Relaxed structures from a DFT study of interstitial B in Si (Fd-3m)

They can include metastable forms, forms that only their symmetry keeps from distorting, and reference structures, such as a clean host or a free molecule. Many lattices were held, and may come from another functional. Learned potentials proposed many of the starting structures, and made any amorphous part.

A supercell with the defect (1 B and 64 Si atoms, charge +1), relaxed in r2SCAN:
65
Lattice="10.8884 0 0 0 0 10.8885 0 -10.8885 0" pbc="T T T"
Si 3.64 -4.995 0.445
Si 3.532 -7.498 0.552
Si 6.141 -4.87 0.582
Si 0.696 -10.205 0.678
Si 6.14 -10.215 0.682
Si 8.853 -7.507 0.681
Si 0.652 -4.766 0.678
Si 3.405 -2.036 0.678
Si 8.841 -2.048 0.681
Si 10.21 -8.867 2.035
Si 4.799 -8.841 2.032
Si 2.045 -6.153 2.04
Si 7.495 -6.157 2.036
Si 4.795 -3.417 2.039
Si 10.205 -3.393 2.041
Si 2.045 -0.68 2.038
Si 7.496 -0.682 2.04
Si 3.405 -10.205 3.387
Si 8.846 -10.212 3.407
Si 0.67 -7.523 3.416
Si 6.13 -7.487 3.417
Si 3.407 -4.768 3.432
Si 8.845 -4.765 3.391
Si 0.68 -2.037 3.403
Si 6.157 -2.031 3.436
Si 2.051 -8.867 4.764
Si 7.49 -8.849 4.77
Si 4.773 -6.127 4.779
Si 10.202 -6.123 4.771
Si 2.041 -3.395 4.766
Si 7.503 -3.407 4.769
Si 4.771 -0.665 4.775
Si 10.21 -0.678 4.762
Si 0.677 -10.212 6.126
Si 3.404 -7.506 6.121
Si 8.824 -7.485 6.147
Si 0.693 -4.765 6.129
Si 6.141 -4.769 6.128
Si 3.401 -2.05 6.13
Si 8.848 -2.039 6.122
Si 6.123 -10.182 6.151
Si 4.767 -8.81 7.526
Si 10.202 -8.848 7.482
Si 2.048 -6.157 7.479
Si 7.448 -6.133 7.527
Si 4.792 -3.404 7.487
Si 10.203 -3.403 7.469
Si 2.045 -0.682 7.476
Si 7.49 -0.672 7.479
Si 3.401 -10.213 8.833
Si 8.819 -10.181 8.846
Si 0.665 -7.485 8.843
Si 3.502 -4.871 8.832
Si 8.845 -4.765 8.832
Si 0.647 -2.029 8.815
Si 6.124 -2.026 8.844
Si 6.002 -7.385 8.97
Si 2.05 -8.839 10.173
Si 7.447 -8.809 10.205
B 4.8 -6.155 10.173
Si 10.192 -6.124 10.201
Si 2.044 -3.417 10.176
Si 7.482 -3.401 10.179
Si 4.765 -0.67 10.206
Si 10.195 -0.662 10.2

A supercell with the defect (1 B and 64 Si atoms, charge +1), relaxed in HSE06:
65
Lattice="10.8884 0 0 0 0 10.8885 0 -10.8885 0" pbc="T T T"
Si 3.643 -5 0.442
Si 3.532 -7.5 0.551
Si 6.144 -4.871 0.581
Si 0.696 -10.205 0.678
Si 6.14 -10.216 0.682
Si 8.853 -7.506 0.681
Si 0.656 -4.766 0.679
Si 3.405 -2.037 0.678
Si 8.841 -2.049 0.681
Si 10.209 -8.867 2.034
Si 4.8 -8.841 2.033
Si 2.04 -6.159 2.044
Si 7.494 -6.158 2.038
Si 4.8 -3.412 2.043
Si 10.207 -3.393 2.04
Si 2.045 -0.681 2.038
Si 7.497 -0.682 2.039
Si 3.405 -10.205 3.387
Si 8.846 -10.213 3.406
Si 0.667 -7.526 3.418
Si 6.129 -7.487 3.418
Si 3.407 -4.769 3.428
Si 8.845 -4.765 3.391
Si 0.68 -2.038 3.403
Si 6.159 -2.03 3.438
Si 2.051 -8.867 4.764
Si 7.49 -8.849 4.77
Si 4.772 -6.126 4.779
Si 10.202 -6.124 4.771
Si 2.042 -3.396 4.764
Si 7.504 -3.407 4.769
Si 4.771 -0.665 4.776
Si 10.21 -0.678 4.762
Si 0.677 -10.213 6.127
Si 3.404 -7.506 6.121
Si 8.823 -7.485 6.148
Si 0.693 -4.765 6.128
Si 6.141 -4.769 6.128
Si 3.401 -2.051 6.13
Si 8.848 -2.038 6.122
Si 6.123 -10.182 6.152
Si 4.767 -8.808 7.527
Si 10.202 -8.848 7.482
Si 2.046 -6.157 7.479
Si 7.447 -6.133 7.527
Si 4.793 -3.403 7.486
Si 10.203 -3.404 7.468
Si 2.045 -0.682 7.475
Si 7.49 -0.671 7.48
Si 3.401 -10.214 8.833
Si 8.817 -10.18 8.847
Si 0.664 -7.484 8.844
Si 3.503 -4.872 8.83
Si 8.845 -4.766 8.832
Si 0.646 -2.027 8.814
Si 6.124 -2.026 8.845
Si 6 -7.382 8.972
Si 2.05 -8.84 10.171
Si 7.445 -8.807 10.205
B 4.8 -6.155 10.172
Si 10.193 -6.123 10.202
Si 2.04 -3.411 10.172
Si 7.484 -3.4 10.178
Si 4.764 -0.67 10.207
Si 10.195 -0.661 10.2

A supercell with the defect (1 B and 64 Si atoms, charge +1), relaxed in PBEsol:
65
Lattice="10.8884 0 0 0 0 10.8885 0 -10.8885 0" pbc="T T T"
Si 3.555 -7.485 0.528
Si 3.602 -4.956 0.482
Si 6.129 -4.889 0.566
Si 0.703 -10.205 0.675
Si 6.142 -10.215 0.682
Si 8.856 -7.509 0.679
Si 0.661 -4.766 0.677
Si 8.843 -2.053 0.68
Si 3.41 -2.047 0.675
Si 10.211 -8.873 2.031
Si 4.8 -8.836 2.026
Si 2.045 -6.174 2.041
Si 7.495 -6.157 2.031
Si 4.817 -3.416 2.043
Si 10.21 -3.394 2.039
Si 2.05 -0.687 2.033
Si 7.499 -0.684 2.037
Si 3.407 -10.205 3.379
Si 8.846 -10.214 3.407
Si 0.663 -7.531 3.423
Si 6.131 -7.486 3.416
Si 3.409 -4.769 3.425
Si 8.845 -4.766 3.386
Si 0.681 -2.036 3.402
Si 6.164 -2.023 3.448
Si 2.054 -8.874 4.764
Si 7.49 -8.85 4.769
Si 4.773 -6.127 4.779
Si 10.198 -6.122 4.774
Si 2.043 -3.396 4.761
Si 7.506 -3.411 4.772
Si 4.769 -0.659 4.779
Si 10.211 -0.678 4.761
Si 0.677 -10.214 6.128
Si 3.406 -7.51 6.119
Si 0.697 -4.767 6.128
Si 6.141 -4.772 6.131
Si 3.403 -2.055 6.129
Si 8.85 -2.039 6.12
Si 6.123 -10.178 6.156
Si 8.821 -7.486 6.151
Si 4.771 -8.804 7.534
Si 10.203 -8.848 7.482
Si 2.052 -6.158 7.478
Si 7.44 -6.141 7.535
Si 4.79 -3.407 7.491
Si 10.201 -3.408 7.465
Si 2.048 -0.684 7.474
Si 7.492 -0.673 7.478
Si 3.4 -10.213 8.832
Si 8.814 -10.177 8.845
Si 0.665 -7.483 8.842
Si 3.517 -4.89 8.843
Si 8.841 -4.767 8.832
Si 0.636 -2.023 8.809
Si 6.124 -2.026 8.844
Si 5.982 -7.37 8.991
Si 2.054 -8.834 10.173
Si 7.44 -8.803 10.201
B 4.783 -6.132 10.188
Si 10.193 -6.121 10.2
Si 2.041 -3.415 10.155
Si 7.478 -3.404 10.182
Si 4.765 -0.67 10.205
Si 10.192 -0.657 10.201

A supercell with the defect (1 B and 64 Si atoms, charge +1), relaxed in RPBE:
65
Lattice="10.8884 0 0 0 0 10.8885 0 -10.8885 0" pbc="T T T"
Si 3.545 -7.488 0.539
Si 3.608 -4.962 0.477
Si 6.132 -4.882 0.57
Si 0.701 -10.205 0.675
Si 6.141 -10.215 0.681
Si 8.855 -7.507 0.68
Si 0.661 -4.767 0.677
Si 8.843 -2.052 0.679
Si 3.409 -2.043 0.676
Si 10.21 -8.872 2.032
Si 4.799 -8.838 2.028
Si 2.042 -6.172 2.043
Si 7.493 -6.155 2.033
Si 4.814 -3.413 2.044
Si 10.209 -3.395 2.04
Si 2.048 -0.684 2.035
Si 7.499 -0.684 2.037
Si 3.407 -10.204 3.382
Si 8.846 -10.213 3.407
Si 0.663 -7.53 3.422
Si 6.131 -7.487 3.415
Si 3.409 -4.769 3.425
Si 8.846 -4.766 3.387
Si 0.681 -2.037 3.401
Si 6.164 -2.024 3.445
Si 2.053 -8.871 4.765
Si 7.49 -8.85 4.769
Si 4.773 -6.128 4.778
Si 10.198 -6.123 4.773
Si 2.042 -3.397 4.762
Si 7.506 -3.41 4.772
Si 4.769 -0.661 4.778
Si 10.211 -0.68 4.761
Si 0.677 -10.213 6.127
Si 3.405 -7.507 6.12
Si 8.821 -7.486 6.15
Si 0.695 -4.767 6.127
Si 6.141 -4.772 6.129
Si 3.402 -2.053 6.129
Si 8.85 -2.039 6.121
Si 6.123 -10.18 6.154
Si 4.77 -8.806 7.53
Si 10.203 -8.848 7.482
Si 2.051 -6.155 7.479
Si 7.442 -6.139 7.532
Si 4.789 -3.407 7.489
Si 10.201 -3.407 7.466
Si 2.047 -0.683 7.475
Si 7.49 -0.672 7.479
Si 3.401 -10.213 8.833
Si 8.816 -10.179 8.846
Si 0.666 -7.484 8.842
Si 3.514 -4.883 8.841
Si 8.842 -4.767 8.832
Si 0.639 -2.023 8.81
Si 6.124 -2.027 8.843
Si 5.99 -7.377 8.983
Si 2.053 -8.835 10.174
Si 7.443 -8.805 10.202
B 4.789 -6.14 10.183
Si 10.194 -6.123 10.201
Si 2.041 -3.412 10.159
Si 7.48 -3.403 10.181
Si 4.765 -0.671 10.205
Si 10.192 -0.659 10.2
